Relaxed structures from a DFT study of interstitial H in amorphous In-Ga oxide (In:Ga = 1:2)

They can include metastable forms and reference structures, such as a clean host or a free molecule. Learned potentials proposed many of the starting structures, and made any amorphous part.

A periodic cell (Ga48HIn24O108, charge -1), relaxed in r2SCAN:
181
Lattice="13.0655 0 0 0 13.0655 0 0 0 13.0655" pbc="T T T"
O 4.294 7.668 0.113
O 3.54 10.644 0.06
O 7.4 8.929 0.252
Ga 1.856 10.07 0.4
O 7.483 4.133 0.53
O 12.224 8.136 0.509
Ga 7.55 2.294 0.614
O 1.258 0.792 0.85
O 3.928 2.632 0.773
O 9.346 1.982 0.919
O 11.739 5.312 1.032
O 2.869 5.674 1.091
Ga 0.637 5.22 1.173
O 11.33 11.1 1.272
Ga 12.86 12.414 1.317
In 3.329 0.473 1.403
O 6.624 6.593 1.371
O 1.854 8.538 1.436
O 7.885 12.18 1.43
O 11.751 2.53 1.811
O 1.393 3.69 1.828
Ga 3.222 3.977 1.786
Ga 3.286 7.394 1.782
O 1.353 11.325 1.76
Ga 7.551 5.185 2.049
Ga 9.558 11.341 2.034
Ga 7.305 8.521 2.079
O 5.67 9.484 2.052
O 6.63 1.791 2.204
Ga 12.881 8.052 2.255
O 4.962 12.431 2.388
Ga 10.37 1.542 2.46
O 8.976 9.667 2.451
O 0.631 6.433 2.597
In 0.567 2.048 2.713
Ga 10.942 5.679 2.708
Ga 6.728 13.02 2.659
O 9.217 5.175 2.811
O 12.739 0.11 3.005
O 11.134 7.512 2.974
O 10.042 12.84 2.981
Ga 4.836 10.685 3.116
O 2.58 1.138 3.236
O 4.197 7.016 3.246
O 4.153 3.696 3.378
Ga 1.555 10.537 3.417
Ga 5.87 2.926 3.518
O 7.959 7.577 3.515
O 0.121 9.359 3.491
O 6.873 4.432 3.616
Ga 9.653 8.386 3.804
O 3.248 10.181 3.911
O 11.823 4.751 4.016
O 10.044 2.116 4.213
O 7.555 12.73 4.238
In 0.544 5.808 4.602
O 12.734 2.121 4.71
O 1.632 4.082 4.728
O 5.617 10.863 4.747
Ga 13.013 0.208 4.847
In 8.288 5.677 4.77
O 5.495 1.725 4.875
O 10.235 9.787 4.916
O 0.863 11.45 4.925
In 9.505 0.259 5
Ga 3.917 7.021 5.004
In 3.443 0.887 5.074
Ga 11.158 3.393 5.092
Ga 3.406 4.079 5.082
In 12.161 10.308 5.078
O 2.088 7.161 5.269
O 9.693 7.125 5.359
Ga 7.082 11.52 5.616
O 9.523 4.27 5.823
O 11.576 12.482 5.814
O 4.406 5.391 5.864
O 1.406 0.662 5.966
O 4.857 8.243 5.99
O 7.464 9.633 6.1
In 4.173 10.192 6.114
O 3.222 2.664 6.288
O 6.959 6.333 6.257
O 12.591 6.489 6.273
O 8.885 11.864 6.338
O 3.746 12.304 6.285
In 0.953 2.757 6.447
O 8.305 1.543 6.549
Ga 6.359 1.64 6.537
Ga 6.587 8.095 6.606
Ga 10.793 6.823 6.745
O 12.844 9.317 6.745
O 12.044 3.556 6.807
O 6.771 3.546 6.931
In 9.331 9.831 6.86
In 1.377 7.949 7.031
In 1.727 11.853 6.999
O 6.459 12.71 6.98
Ga 8.634 3.331 7.087
Ga 5.819 5.138 7.22
O 2.443 9.819 7.332
O 1.469 4.704 7.512
O 10.394 8.291 7.826
Ga 11.581 12.392 7.769
O 5.071 1.46 7.885
Ga 12.809 5.315 7.907
Ga 4.79 12.587 8.046
O 4.93 10.64 8.137
In 8.415 13.035 8.085
O 10.503 0.69 8.248
Ga 3.647 2.586 8.244
O 10.964 5.657 8.156
O 10.703 10.782 8.212
O 3.102 7.285 8.297
Ga 11.89 9.303 8.292
O 0.148 11.837 8.3
O 0.399 1.824 8.387
O 6.85 8.319 8.42
O 4.312 4.38 8.45
Ga 2.746 5.498 8.597
In 11.552 2.549 8.684
O 9.542 3.289 8.713
O 0.321 7.048 8.662
O 2.838 12.796 8.684
O 6.496 5.695 8.894
O 8.154 11.211 9.054
H 2.676 12.006 9.33
In 3.26 9.106 9.422
Ga 1.868 1.395 9.457
In 6.475 10.108 9.546
O 7.668 1.222 9.589
O 12.463 4.329 9.679
Ga 7.55 7.13 9.662
O 12.72 9.397 9.897
O 5.343 12.661 9.927
Ga 10.832 5.594 10.01
O 9.097 6.253 10.12
Ga 8.805 2.519 10.225
O 2.466 10.899 10.245
In 5.698 4.472 10.33
O 2.191 5.136 10.296
In 9.691 10.658 10.342
Ga 0.315 7.711 10.38
In 0.368 11.374 10.432
O 8.168 8.92 10.55
Ga 6.16 1.09 10.627
O 11.382 11.934 10.556
O 4.986 2.51 10.738
O 4.883 9.454 10.746
O 1.016 0.296 10.764
O 7.591 3.643 10.971
O 11.861 6.858 11.03
O 2.003 8.028 11.038
O 10.269 1.844 11.146
Ga 0.764 4.133 11.066
O 2.052 2.574 11.31
In 4.1 11.705 11.37
O 6.849 6.595 11.464
Ga 10.671 0.102 11.707
O 10.464 4.667 11.739
O 9.117 12.162 11.872
Ga 3.704 2.259 12.046
O 4.611 5.179 11.982
In 8.475 5.288 11.966
In 2.774 6.302 11.985
O 10.299 9.508 12
O 12.804 2.904 12.054
O 6.161 11.31 12.116
Ga 8.767 8.443 12.236
Ga 0.631 1.313 12.254
O 3.804 0.426 12.419
O 6.937 1.061 12.4
O 0.824 5.493 12.435
O 0.341 10.534 12.468
Ga 7.51 12.342 12.701
Ga 11.311 6.608 12.783
O 12.03 0.347 12.94
Ga 5.676 6.42 12.884
In 10.991 3.052 12.971
O 9.484 6.919 13.002
In 5.387 9.53 12.952
Ga 11.752 9.851 13.024

A periodic cell (Ga48HIn24O108, charge -1), relaxed in HSE06:
181
Lattice="13.0655 0 0 0 13.0655 0 0 0 13.0655" pbc="T T T"
O 3.523 10.624 0.037
O 4.308 7.685 0.115
O 7.391 8.925 0.251
Ga 1.843 10.062 0.391
O 7.509 4.128 0.524
O 12.217 8.155 0.519
Ga 7.556 2.293 0.625
O 1.261 0.794 0.849
O 3.902 2.638 0.765
O 9.347 1.986 0.938
O 11.732 5.336 1.028
O 2.901 5.673 1.086
Ga 0.613 5.207 1.184
O 11.316 11.108 1.259
Ga 12.851 12.41 1.319
In 3.337 0.5 1.411
O 6.625 6.588 1.367
O 1.852 8.53 1.426
O 7.885 12.194 1.439
O 1.324 11.307 1.748
O 11.753 2.517 1.788
Ga 3.219 3.981 1.793
Ga 3.293 7.396 1.772
O 1.392 3.704 1.867
Ga 7.556 5.186 2.038
Ga 9.554 11.35 2.034
Ga 7.31 8.541 2.083
O 5.685 9.514 2.059
O 6.624 1.797 2.208
Ga 12.896 8.054 2.252
O 4.961 12.442 2.401
Ga 10.377 1.543 2.464
O 8.976 9.68 2.457
O 0.627 6.428 2.599
In 0.565 2.037 2.692
Ga 10.941 5.69 2.709
Ga 6.725 13.027 2.665
O 9.214 5.204 2.813
O 12.742 0.11 3
O 11.14 7.519 2.966
O 10.038 12.844 2.987
Ga 4.841 10.697 3.133
O 2.587 1.136 3.239
O 4.173 7.053 3.258
O 4.154 3.707 3.381
Ga 1.556 10.547 3.412
Ga 5.87 2.936 3.523
O 7.965 7.593 3.512
O 0.138 9.354 3.494
O 6.886 4.431 3.605
Ga 9.662 8.385 3.792
O 3.247 10.211 3.908
O 11.824 4.76 4.01
O 10.067 2.102 4.22
O 7.55 12.731 4.243
In 0.547 5.816 4.606
O 12.756 2.125 4.689
Ga 13.01 0.212 4.844
O 1.636 4.11 4.761
In 8.291 5.685 4.766
O 5.62 10.857 4.767
O 5.489 1.741 4.881
O 10.266 9.779 4.904
O 0.856 11.451 4.92
In 9.495 0.258 4.996
Ga 3.916 7.031 5.015
In 3.436 0.89 5.078
Ga 11.162 3.399 5.08
Ga 3.409 4.084 5.088
In 12.186 10.289 5.08
O 2.09 7.156 5.302
O 9.704 7.115 5.35
Ga 7.078 11.529 5.63
O 9.513 4.264 5.811
O 11.577 12.483 5.808
O 4.414 5.395 5.863
O 1.401 0.658 5.963
O 4.859 8.254 5.997
O 7.474 9.641 6.128
In 4.181 10.203 6.136
O 3.215 2.661 6.279
O 6.962 6.336 6.253
O 12.593 6.476 6.272
O 8.885 11.87 6.339
O 3.741 12.313 6.282
In 0.952 2.758 6.437
Ga 6.359 1.644 6.538
O 8.304 1.543 6.551
Ga 6.59 8.097 6.605
Ga 10.802 6.816 6.74
O 12.857 9.309 6.748
O 12.041 3.543 6.786
In 9.358 9.834 6.82
O 6.777 3.547 6.94
In 1.398 7.963 7.049
In 1.728 11.856 6.999
O 6.467 12.729 6.982
Ga 8.636 3.326 7.081
Ga 5.827 5.139 7.22
O 2.455 9.829 7.34
O 1.467 4.69 7.533
O 10.407 8.3 7.792
Ga 11.575 12.385 7.753
O 5.064 1.466 7.878
Ga 12.819 5.322 7.912
O 4.962 10.671 8.118
Ga 4.795 12.6 8.051
In 8.418 13.039 8.088
Ga 3.638 2.586 8.235
O 10.979 5.662 8.162
O 10.691 10.78 8.202
O 10.508 0.683 8.252
O 3.096 7.292 8.333
Ga 11.887 9.316 8.283
O 0.14 11.825 8.288
O 0.389 1.822 8.368
O 6.845 8.299 8.42
O 4.302 4.378 8.451
In 11.553 2.551 8.643
Ga 2.737 5.497 8.613
O 9.549 3.269 8.705
O 0.344 7.038 8.659
O 2.831 12.784 8.68
O 6.479 5.692 8.903
O 8.136 11.249 9.098
H 2.679 12.004 9.321
Ga 1.849 1.387 9.445
In 3.242 9.085 9.479
In 6.478 10.089 9.507
O 7.667 1.226 9.588
O 12.459 4.312 9.677
Ga 7.552 7.116 9.661
O 12.731 9.382 9.879
O 5.316 12.687 9.942
Ga 10.835 5.572 10.018
O 9.103 6.244 10.107
Ga 8.806 2.519 10.224
In 5.687 4.455 10.319
O 2.185 5.123 10.309
O 2.464 10.889 10.252
Ga 0.311 7.698 10.373
In 9.667 10.656 10.357
In 0.363 11.365 10.423
O 8.171 8.928 10.534
Ga 6.165 1.095 10.633
O 11.371 11.901 10.567
O 4.895 9.482 10.731
O 1.001 0.286 10.752
O 4.986 2.51 10.762
O 7.583 3.651 10.945
O 11.879 6.825 11.044
O 1.996 7.994 11.048
Ga 0.756 4.117 11.07
O 10.236 1.812 11.174
O 2.041 2.555 11.304
In 4.098 11.706 11.373
O 6.892 6.63 11.478
Ga 10.668 0.078 11.71
O 10.436 4.618 11.717
O 4.636 5.228 11.946
In 8.476 5.277 11.948
O 9.118 12.142 11.902
Ga 3.687 2.236 12.042
In 2.773 6.276 11.993
O 10.288 9.492 11.996
O 12.797 2.884 12.052
Ga 0.628 1.296 12.249
Ga 8.743 8.429 12.221
O 6.135 11.334 12.158
O 3.791 0.415 12.437
O 6.951 1.067 12.402
O 0.845 5.456 12.454
O 0.332 10.514 12.451
Ga 7.506 12.347 12.711
Ga 11.311 6.644 12.796
O 12.04 0.324 12.929
Ga 5.693 6.452 12.87
In 10.98 3.023 12.95
O 9.484 6.911 12.972
In 5.383 9.55 12.967
Ga 11.737 9.862 13.014
